Relaxed structures: amorphous Zn75Si15In10 oxide

A learned potential made each cell by melting and quenching, and DFT then relaxed it at 0 K.

A cell of the glass, with its volume free (In4O54Si7Zn34), relaxed in r2SCAN+rVV10:
99
Lattice="10.6304 0 0 0 10.6304 0 0 0 10.6304" pbc="T T T"
O 10.188 3.251 0.058
O 4.918 9.872 0.062
O 3.817 2.283 0.418
O 7.526 10.047 0.402
In 5.687 5.836 0.498
O 9.566 7.936 0.72
Si 6.207 9.095 0.681
O 10.301 0.51 0.904
Si 0.062 6.788 0.946
Zn 8.674 4.348 1.022
Zn 2.904 6.356 1.042
Zn 7.519 1.388 1.088
Zn 4.422 0.644 1.325
O 2.332 4.515 1.41
Zn 9.262 9.653 1.576
Zn 1.458 10.382 1.568
O 1.381 7.329 1.712
Zn 10.269 2.225 1.843
O 10.065 5.565 1.839
O 6.862 4.894 1.986
O 4.514 6.592 2.118
O 8.407 2.687 2.19
Zn 2.954 2.829 2.29
O 6.061 8.845 2.259
O 6.045 1.203 2.387
O 2.953 0.844 2.569
Zn 0.984 4.91 2.922
Zn 6.5 3.056 3.025
O 0.961 2.882 3.056
O 1.094 9.598 3.286
Zn 6.862 10.366 3.311
O 8.699 9.718 3.426
Zn 4.179 5.256 3.467
O 4.472 3.364 3.666
Zn 7.305 5.583 3.747
Zn 1.748 7.706 3.663
Zn 4.934 8.04 3.684
O 2.411 5.806 4.014
In 2.574 0 4.453
O 8.593 6.655 4.632
Zn 10.312 9.681 4.601
O 7.301 3.879 4.723
O 5.547 6.295 4.659
O 3.294 8.615 4.665
O 0.012 4.899 4.909
Zn 7.949 8.43 4.892
O 6.226 9.25 4.859
In 0.357 2.736 4.986
O 0.346 7.599 5.07
O 0.732 0.667 5.441
Si 10.006 6.345 5.403
In 4.377 2.846 5.731
O 3.954 0.777 5.848
O 9.107 2.184 5.788
Zn 1.992 5.248 5.783
Zn 5.891 0.065 5.988
Si 7.663 2.951 5.997
O 6.386 1.923 6.068
O 2.166 3.286 6.072
O 9.07 9.407 6.226
Si 5.478 6.098 6.29
Zn 2.974 8.133 6.542
O 4.64 4.738 6.682
Zn 10.064 0.904 6.932
O 9.856 6.194 7.034
O 6.909 6.382 6.955
O 4.668 7.286 7.105
O 2.136 6.434 7.261
O 7.769 3.694 7.434
Si 9.264 9.18 7.828
Zn 4.086 0.24 7.9
Zn 2.016 2.586 7.858
Zn 8.316 5.512 7.894
Zn 6.259 8.149 7.927
O 5.932 10.086 7.89
O 2.951 9.379 8.038
O 4.081 2.112 8.349
Zn 0.59 6.889 8.299
O 0.131 8.772 8.262
O 9.017 0.08 8.415
O 0.706 1.36 8.422
Zn 3.564 5.723 8.377
O 8.168 8.186 8.46
Zn 1.331 10.182 8.95
Zn 7.137 0.284 9.077
Zn 7.019 3.561 9.216
O 2.644 3.985 9.2
Si 3.981 3.088 9.682
Zn 9.832 1.535 9.813
O 5.23 4.162 9.763
O 7.674 1.921 9.882
O 7.842 5.316 9.912
Zn 3.493 8.64 9.89
O 3.877 6.724 10.003
O 0.492 6.169 10.103
Zn 8.304 7.218 10.132
Zn 1.135 4.261 10.508
O 6.42 7.714 10.457
O 2.108 9.723 10.599

A cell of the glass, with its volume free (In4O54Si7Zn34), relaxed in r2SCAN+rVV10:
99
Lattice="10.6397 0 0 0 10.6397 0 0 0 10.6397" pbc="T T T"
Zn 0.158 6.308 0.079
O 5.668 2.442 0.227
O 0.766 8.4 0.162
O 3.236 4.159 0.435
Zn 7.603 6.285 0.395
Zn 7.08 1.073 0.472
Zn 3.788 2.275 0.452
Si 5.027 8.259 0.611
Zn 4.766 5.259 0.683
O 0.243 0.217 0.774
O 6.493 7.801 1.157
O 0.273 3.121 1.372
Si 0.244 9.363 1.418
O 3.004 0.99 1.57
O 1.246 6.169 1.575
Zn 1.796 4.344 1.719
O 4.121 8.565 1.943
O 9.458 8.757 1.908
Zn 1.155 1.452 2.014
O 8.317 5.511 1.974
O 6.583 0.115 2.055
Zn 2.389 7.562 2.159
Zn 9.657 4.173 2.39
O 5.501 5.287 2.488
O 1.314 9.162 2.641
In 4.416 10.622 2.654
Zn 7.866 9.468 2.794
Zn 9.294 6.981 2.923
Zn 6.07 7.095 3.057
O 8.301 2.919 3.231
Zn 6.985 1.58 3.343
Zn 7.178 4.62 3.415
O 5.051 1.898 3.533
O 2.333 3.963 3.572
Zn 3.991 4.998 3.615
O 10.19 5.509 3.793
O 2.892 6.68 3.849
O 7.723 7.811 3.808
O 0.783 1.102 3.87
O 8.341 0.302 4.236
Zn 9.651 1.913 4.252
Zn 1.367 5.585 4.326
Zn 1.004 9.932 4.483
O 4.675 9.832 4.555
Zn 1.743 2.585 4.823
Si 4.751 2.424 5.037
O 5.378 6.866 4.955
O 4.92 4.034 5.074
In 3.708 8.075 5.14
O 7.698 5.022 5.23
O 9.981 9.243 5.353
O 10.637 3.067 5.498
Zn 9.667 4.837 5.605
Si 8.709 10.202 5.683
O 3.333 2.024 5.788
In 7.332 7.11 5.825
O 2.004 9.045 5.896
Zn 5.791 10.461 6.008
O 5.83 1.778 6.082
O 0.872 5.928 6.181
O 7.394 9.374 6.205
Zn 4.757 5.435 6.406
Zn 0.195 7.792 6.374
O 9.04 0.762 6.727
Zn 7.208 4.207 7.029
O 9.061 7.066 7.021
Zn 10.102 2.454 7.219
O 3.767 7.457 7.314
O 6.327 5.94 7.411
O 9.05 4.056 7.508
Zn 2.259 6.149 7.495
Zn 3.091 9.335 7.586
O 3.469 4.539 7.748
In 4.31 2.353 7.763
O 4.86 10.405 7.862
Zn 9.842 5.634 8.248
O 6.182 3.119 8.375
O 0.931 7.408 8.395
Zn 5.214 6.853 8.644
Zn 8.414 7.99 8.636
Zn 8.981 0.458 8.689
O 6.526 8.392 8.711
O 9.811 9.346 8.887
O 1.813 9.874 8.887
O 10.44 1.739 8.978
Si 5.921 9.861 9.021
Si 0.658 8.777 9.2
O 7.152 0.234 9.345
O 2.889 2.092 9.251
Zn 2.319 4.076 9.315
O 0.513 4.704 9.499
Zn 1.38 0.916 9.723
Si 6.631 3.395 9.934
O 9.087 6.602 9.874
Zn 10.007 3.216 10.202
O 6.382 4.97 10.237
O 8.095 2.794 10.372
O 4.372 7.029 10.4
O 5.027 9.662 10.391

A cell of the glass, with its volume free (In6O55Si6Zn34), relaxed in r2SCAN+rVV10:
101
Lattice="10.6861 0 0 0 10.6861 0 0 0 10.6861" pbc="T T T"
O 6.688 3.806 0.236
In 8.774 3.338 0.325
O 7.865 8.839 0.364
Si 6.412 5.417 0.503
O 1.769 8.853 0.615
O 4.04 2.601 0.703
O 2.275 5.723 0.661
Zn 6.051 9.435 0.75
Zn 8.584 10.586 0.672
O 10.603 4.054 0.987
O 4.966 5.747 1.153
O 6.749 0.616 1.317
Zn 3.557 4.402 1.305
In 8.966 7.466 1.336
Zn 5.913 2.35 1.367
In 3.426 7.507 1.35
O 1.312 1.301 1.54
O 7.582 5.851 1.581
Zn 0.944 10.066 1.876
Zn 3.125 1.678 2.136
Zn 1.167 5.672 2.24
O 8.639 2.541 2.313
O 4.867 8.882 2.264
O 9.632 10.327 2.376
In 0.028 2.62 2.599
O 10.467 7 2.633
Zn 7.921 0.656 2.999
O 5.915 3.423 3.17
O 2.878 6.655 3.23
O 3.276 3.407 3.268
O 3.568 0.328 3.372
Zn 7.089 6.337 3.399
O 8.08 8.092 3.418
O 0.58 4.421 3.649
O 1.334 9.284 3.649
Si 4.661 9.829 3.56
Zn 7.797 3.365 3.913
In 9.964 8.817 3.951
O 6.164 10.408 3.976
Zn 9.914 5.732 4.134
Si 4.649 3.492 4.208
O 0.73 1.732 4.408
O 8.174 5.111 4.508
Zn 1.757 7.585 4.54
Zn 1.896 0.156 4.622
Zn 4.252 6.708 4.676
O 8.118 1.614 4.792
Zn 1.779 3.467 4.759
O 4.208 8.86 4.769
Zn 6.894 8.749 4.851
O 6.15 6.955 4.998
O 4.768 2.222 5.209
O 4.512 4.787 5.197
O 0.003 7.089 5.325
Zn 6.354 1.114 5.366
Zn 9.883 1.162 5.566
O 10.082 9.912 5.689
Zn 7.285 5.942 6.169
O 2.772 7.225 6.247
O 2.602 0.016 6.45
O 2.36 3.332 6.519
O 7.475 9.507 6.54
Zn 3.69 9.096 6.611
Zn 3.598 1.665 6.722
O 9.832 4.046 6.811
Zn 10.39 5.974 6.874
Zn 9.342 8.672 6.954
O 5.607 0.613 7.102
Zn 3.921 4.476 7.089
O 7.092 4.375 7.229
O 8.664 6.888 7.321
O 10.609 1.369 7.416
Zn 0.781 3.136 7.623
Si 6.37 9.949 7.664
Si 8.521 3.808 7.763
Si 2.472 6.842 7.823
O 5.227 8.791 7.783
Zn 1.185 10.551 7.77
O 8.044 2.253 8.025
Zn 6.173 2.452 7.99
O 1.174 5.903 8.127
O 4.402 2.886 8.168
O 3.838 6.051 8.284
In 9.057 0.492 8.552
O 2.254 8.287 8.563
O 10.341 9.477 8.554
O 7.174 10.377 8.993
Zn 5.174 7.295 9.073
O 8.975 4.434 9.211
Zn 8.514 6.451 9.195
O 2.289 0.6 9.375
O 1.443 3.275 9.445
Zn 3.234 2.414 9.606
O 6.656 6.282 9.82
Zn 0.579 8.243 9.804
Zn 3.064 9.649 9.924
Zn 0.782 5.07 10.12
O 10.088 6.798 10.296
O 9.53 1.354 10.428
Zn 0.821 1.655 10.357
O 4.529 8.529 10.452

A cell of the glass, with its volume free (In4O54Si7Zn34), relaxed in r2SCAN+rVV10:
99
Lattice="10.7517 0 0 0 10.7517 0 0 0 10.7517" pbc="T T T"
O 9.604 3.848 0.002
O 6.109 1.182 0.318
In 10.491 9.773 0.367
Zn 3.222 9.91 0.455
O 7.84 7.322 0.684
O 4.862 8.831 0.655
Si 7.523 0.568 0.902
O 2.976 2.75 1.05
O 3.278 6.061 0.994
Zn 5.088 6.891 1.009
Zn 1.371 1.662 1.406
O 8.39 1.831 1.434
Si 9.026 3.318 1.401
O 1.791 9.24 1.408
Zn 4.816 1.968 1.601
O 10.748 6.229 1.645
Zn 1.653 7.314 1.571
O 7.915 4.319 2.118
Zn 3.416 4.427 2.065
Zn 9.127 7.363 2.067
O 7.203 10.296 2.119
O 10.001 9.175 2.228
O 10.293 3.153 2.422
O 5.286 3.7 2.379
Zn 5.348 9.822 2.433
O 6.005 6.225 2.563
Si 6.481 4.698 2.786
O 4.439 0.692 2.937
Zn 0.46 4.793 2.857
O 1.03 0.9 3.099
O 2.416 7.017 3.335
Zn 0.985 9.694 3.317
O 2.228 3.964 3.489
Zn 8.624 9.702 3.502
Zn 10.085 1.705 3.746
O 4.822 8.429 3.658
O 8.277 7.734 3.838
O 8.545 0.743 4.322
Zn 1.961 2.164 4.308
Si 3.354 7.979 4.252
O 6.608 4.863 4.477
In 6.39 7.178 4.482
O 0.182 5.548 4.614
O 2.478 9.292 4.619
Zn 4.731 1.331 4.686
Zn 2.355 5.507 4.738
O 10.339 9.286 4.795
In 10.014 7.268 5.235
O 0.246 2.392 5.316
O 3.725 6.869 5.424
O 7.577 2.803 5.636
O 4.923 3.162 5.625
O 6.282 0.495 5.66
Si 7.755 1.188 5.661
O 3.041 1.292 5.737
Si 6.361 3.873 5.792
Zn 0.056 4.213 5.959
O 6.073 8.071 6.32
Zn 2.416 10.201 6.331
O 2.061 4.487 6.394
O 8.539 6.359 6.351
Zn 10.048 9.997 6.477
Zn 5.477 9.922 6.797
O 0.723 7.369 6.868
O 8.712 0.823 6.956
In 3.246 2.943 7.01
Zn 10.629 1.797 7.112
O 6.518 4.637 7.212
Zn 4.253 7.514 7.203
O 0.817 0.039 7.399
Zn 7.657 7.708 7.382
O 3.759 9.367 7.441
O 9.915 3.61 7.609
Zn 8.496 4.907 7.632
Zn 1.751 5.953 7.585
O 9.043 9.018 7.822
O 3.72 6.044 8.364
Zn 10.594 7.98 8.379
O 1.683 2.508 8.53
O 6.225 10.55 8.535
Zn 8.166 10.561 8.611
O 4.517 2.997 8.743
Zn 5.302 4.86 8.755
Zn 1.677 0.499 9.037
O 6.664 7.684 9.066
Zn 5.231 1.237 9.289
Zn 0.138 3.562 9.314
O 8.616 5.95 9.303
O 1.039 5.332 9.387
Zn 5.801 9.205 9.821
O 3.441 0.524 9.911
Zn 2.996 2.618 9.961
Zn 2.756 5.831 10.005
Si 7.348 6.599 10.108
O 0.137 7.984 10.188
O 6.071 5.584 10.401
Zn 10.243 6.025 10.494
O 8.438 10.571 10.513
O 0.567 0.84 10.612

A cell of the glass, with its volume free (In4O54Si7Zn34), relaxed in r2SCAN+rVV10:
99
Lattice="10.6673 0 0 0 10.6673 0 0 0 10.6673" pbc="T T T"
O 10.023 5.67 0.066
Zn 5.234 7.133 0.136
Zn 9.751 7.591 0.115
Zn 0.877 1.607 0.177
O 5.063 5.189 0.449
O 3.411 7.787 0.419
Zn 8.712 10.651 0.505
Zn 3.427 4.113 0.643
O 0.076 3.292 0.737
O 1.899 5.347 0.682
O 2.799 2.275 0.953
Si 0.403 4.847 1.001
Si 6.599 2.24 1.136
O 7.659 3.482 1.162
O 10.23 0.662 1.384
O 6.205 8.529 1.37
O 8.875 8.702 1.431
O 1.941 9.975 1.644
O 7.134 0.76 1.666
O 7.62 6.35 1.669
Zn 5.364 10.215 1.787
Si 7.547 7.908 2.092
Zn 2.54 8.147 2.072
O 5.495 2.763 2.224
In 6.258 4.857 2.26
Zn 2.691 1 2.402
Zn 0.101 9.675 2.42
Zn 10.541 2.413 2.529
O 0.045 5.095 2.582
O 0.67 7.694 2.608
O 4.27 0.174 3.205
O 4.494 5.368 3.338
O 8.948 2.472 3.432
Zn 8.393 0.677 3.468
Si 0.528 6.357 3.503
O 1.511 2.111 3.623
O 3.643 7.905 3.61
O 7.534 8.045 3.725
Zn 5.245 1.735 3.881
O 1.995 5.888 4.075
Si 3.569 6.391 4.163
O 10.081 10.36 4.167
O 7.102 4.742 4.287
O 6.727 0.643 4.603
Zn 8.204 6.338 4.641
Zn 3.673 9.559 4.589
Zn 2.485 3.297 4.78
O 10.17 6.47 4.759
Zn 8.438 3.367 4.942
Zn 0.882 0.87 5.035
O 4.367 2.962 5.07
Zn 5.378 4.75 5.291
Zn 6.632 8.411 5.493
O 4.021 6.247 5.72
O 2.391 10.475 5.651
Zn 9.747 9.421 5.791
Si 7.368 0.551 6.112
O 8.55 1.643 6.15
O 4.935 9.008 6.09
Zn 0.085 5.311 6.319
O 7.922 9.697 6.31
O 1.766 4.176 6.356
O 7.399 6.812 6.396
O 9.202 4.243 6.52
O 0.757 1.629 6.923
Zn 5.092 2.489 6.871
Zn 4.088 10.489 6.996
Zn 2.73 5.648 7.105
O 5.76 4.216 7.183
Zn 7.552 4.948 7.225
O 6.291 0.94 7.285
O 0.184 9.098 7.288
Zn 9.799 2.475 7.415
O 0.857 6.513 7.63
Zn 1.542 10.538 7.583
O 3.724 1.512 7.745
Zn 2.188 2.785 7.748
Zn 4.399 7.895 7.684
O 3.079 9.275 8.223
Zn 7.484 7.375 8.31
Si 0.147 7.822 8.297
O 3.727 6.283 8.569
O 9.294 7.589 8.834
Zn 7.374 1.5 8.907
O 8.857 2.698 9.049
Zn 5.112 4.849 9.021
O 7.165 5.47 9.088
O 5.851 8.002 9.085
O 3.345 3.653 9.223
O 1.775 0.693 9.48
O 7.839 10.415 9.561
O 0.909 8.068 9.77
Zn 6.12 9.731 9.804
In 3.893 1.691 9.871
Zn 2.377 6.574 9.919
In 8.483 4.368 10.181
In 2.593 9.552 10.248
O 6.011 2.163 10.267
O 4.547 10.488 10.64

A cell of the glass, with its volume free (In4O53Si7Zn33), relaxed in r2SCAN+rVV10:
97
Lattice="10.5854 0 0 0 10.5854 0 0 0 10.5854" pbc="T T T"
Zn 2.832 1.749 0.188
Zn 7.878 2.711 0.157
Zn 4.862 4.885 0.34
Zn 9.309 6.065 0.422
In 0.083 0.282 0.548
O 8.609 0.987 0.528
Si 1.812 5.898 0.532
Zn 2.805 8.835 0.551
Si 5.576 10.196 0.618
O 6.19 3.52 0.875
O 8.9 4.226 0.938
Zn 0.043 3.418 1.003
O 2.12 10.581 1.027
O 4.674 8.921 1.141
O 2.292 7.162 1.439
O 1.272 4.856 1.689
O 7.243 6.657 1.838
O 6.1 0.415 1.982
O 3.404 2.358 1.976
Zn 5.328 2.36 2.14
Zn 7.267 4.649 2.115
Zn 5.476 7.506 2.103
Zn 8.173 0.078 2.245
O 4.93 5.489 2.293
O 10.137 9.873 2.332
O 9.736 6.881 2.364
O 0.664 2.47 2.612
Zn 2.618 0.684 2.764
Si 8.267 7.372 2.893
O 7.76 8.908 3.047
Zn 2.38 3.563 3.089
In 1.158 6.616 3.198
O 8.933 1.394 3.599
O 1.512 8.641 3.626
Si 4.367 5.81 3.808
Si 0.274 9.676 3.755
Si 10.44 1.919 3.902
O 7.908 4.249 3.904
O 2.814 5.347 3.884
O 4.554 7.442 3.914
Zn 5.454 0.302 3.989
O 5.728 2.269 4.06
O 3.583 0 4.232
O 0.855 0.593 4.222
Zn 9.556 4.907 4.486
O 8.08 6.884 4.477
Zn 7.572 2.383 4.556
Zn 3.293 8.716 4.655
O 10.443 3.084 5.033
O 5.197 5.068 5.004
O 9.959 9.255 5.044
O 2.848 2.82 5.145
O 0.523 5.771 5.053
Zn 7.036 5.392 5.332
In 7.951 8.859 5.329
O 6.532 10.265 5.38
Zn 4.728 3.172 5.516
Zn 2.712 0.958 5.861
Zn 1.579 4.084 5.878
O 2.36 8.501 6.29
O 8.16 2.28 6.405
Zn 1.502 6.766 6.54
Zn 0.523 9.417 6.707
O 8.198 5.17 6.879
Zn 9.477 3.59 7.006
O 4.087 0.278 7.14
Zn 5.814 9.876 7.118
O 1.279 0.491 7.161
O 5.638 2.726 7.249
O 2.816 5.57 7.263
O 7.678 8.371 7.345
O 0.044 7.667 7.445
Si 7.118 2.144 7.634
O 0.668 3.682 7.638
Zn 8.954 6.856 7.559
Zn 3.134 9.384 7.902
O 4.955 8.354 8.075
O 7.006 0.629 8.218
Zn 1.101 1.872 8.413
Zn 3.856 6.74 8.42
Zn 4.547 1.54 8.51
Zn 2.356 4.292 8.605
Zn 7.166 4.947 8.695
O 7.759 3.107 8.821
O 2.999 2.535 9.015
In 6.606 7.766 9.167
O 5.539 5.863 9.331
Zn 0.525 8.046 9.297
O 2.485 8.25 9.314
O 8.259 6.493 9.437
Zn 8.278 10.391 9.458
O 10.034 9.61 9.621
O 0.523 6.266 10.191
O 4.729 0.65 10.301
O 0.707 2.11 10.324
O 3.021 5.24 10.253
O 6.829 9.426 10.452
